Relaxed point defects in LiH3SO5 (Pna21)

Each is one defect in a periodic cell, named by the atoms that it adds and removes. Nearby atoms may have rearranged, and its site needn't be the most stable one. Unless it was free, the lattice is the bulk crystal's, which may come from another functional.

One O vacancy (H24Li8O39S8), relaxed in r2SCAN:
79
Lattice="0 -8.3448 -5.6222 0 8.3448 -5.6222 8.4253 0 5.6222" pbc="T T T"
O 2.267 0.422 -9.421
O 0.116 2.459 -8.665
H 0.104 1.452 -8.61
S 1.607 -0.571 -8.512
O 0.192 -0.152 -8.379
O 2.253 -0.502 -7.172
O 1.976 -3.691 -6.568
O 6.184 -0.48 -6.624
O 1.949 4.601 -6.559
H 3.386 -1.346 -6.507
H 5.018 -1.212 -6.159
O 2.574 2.283 -6.22
H 0.802 -2.905 -6.14
H 0.768 5.395 -6.073
O 4.12 -1.656 -5.89
H 4.153 -2.656 -5.773
S 6.828 0.508 -5.694
Li 1.72 0.662 -5.685
S 2.615 -4.644 -5.602
O 8.249 0.106 -5.568
S 2.615 3.616 -5.635
O 4.025 -4.22 -5.434
O 4.006 4.083 -5.442
O 6.179 0.402 -4.361
O 1.919 -4.506 -4.286
O 1.915 3.638 -4.324
O 2.318 0.281 -3.823
O 6.526 -4.698 -3.7
O 6.463 3.655 -3.721
H 0.839 -5.516 -3.63
H 5.028 1.253 -3.646
H 0.861 2.659 -3.624
O 5.88 -2.383 -3.377
O 1.715 6.43 -3.44
H 3.459 -7.197 -3.324
H 3.374 1.034 -3.344
H 7.634 2.903 -3.278
O 4.36 -6.777 -3.048
H 0.147 1.263 -2.967
O 4.277 1.533 -3.048
O 0.156 2.288 -3.014
H 4.352 -5.781 -2.911
S 1.668 -0.771 -2.889
Li 6.751 -0.75 -2.889
H 4.24 2.521 -2.926
Li 2.548 4.81 -2.868
S 5.848 -3.719 -2.798
Li 2.644 -3.579 -2.764
O 0.233 -0.288 -2.772
S 5.785 4.639 -2.81
O 4.448 -4.19 -2.621
O 4.391 4.182 -2.632
O 6.509 -3.728 -1.464
O 2.297 -0.518 -1.517
O 6.468 4.621 -1.487
O 6.189 -0.478 -0.979
H 7.59 -2.823 -0.812
H 3.342 -1.308 -0.831
H 7.575 5.51 -0.823
O 6.702 -6.489 -0.603
O 6.695 1.865 -0.599
H 4.987 -1.239 -0.484
O 2.525 2.339 -0.475
O 8.342 -2.452 -0.246
O 4.093 -1.652 -0.213
H 8.359 -1.441 -0.213
O 8.306 5.853 -0.219
H 8.348 6.861 -0.166
H 4.111 -2.645 -0.088
S 6.839 0.518 -0.069
Li 1.685 0.679 -0.102
Li 5.864 -4.884 -0.007
O 8.265 0.129 0.041
Li 5.89 3.478 0.002
O 6.215 0.417 1.28
H 5.099 1.246 1.965
O 5.844 -2.372 2.228
H 7.696 2.741 2.401
Li 6.782 -0.783 2.723
